Relaxed crystal structures

AgIn(SeO4)2 (C2/m), relaxed in r2SCAN:
{"group": "C2/m", "cell": {"a": 8.428, "b": 5.609, "c": 7.409, "beta": 89.22}, "sites": [["Ag", "2a", 0, 0, 0], ["In", "2c", 0, 0, 0.5], ["Se", "4i", 0.3625, 0, 0.2715], ["O", "4i", 0.2494, 0, 0.4555], ["O", "4i", 0.273, 0, 0.0809], ["O", "8j", 0.021, 0.2602, 0.715]]}

Ca2InTaO6 (P21/c), relaxed in PBEsol:
{"group": "P2_1/c", "cell": {"a": 5.494, "b": 5.708, "c": 9.604, "beta": 124.68}, "sites": [["Ca", "4e", 0.2317, 0.0555, 0.7467], ["In", "2a", 0, 0, 0], ["Ta", "2d", 0.5, 0, 0.5], ["O", "4e", 0.155, 0.1889, 0.4479], ["O", "4e", 0.2536, 0.7123, 0.4382], ["O", "4e", 0.3697, 0.0426, 0.2613]]}
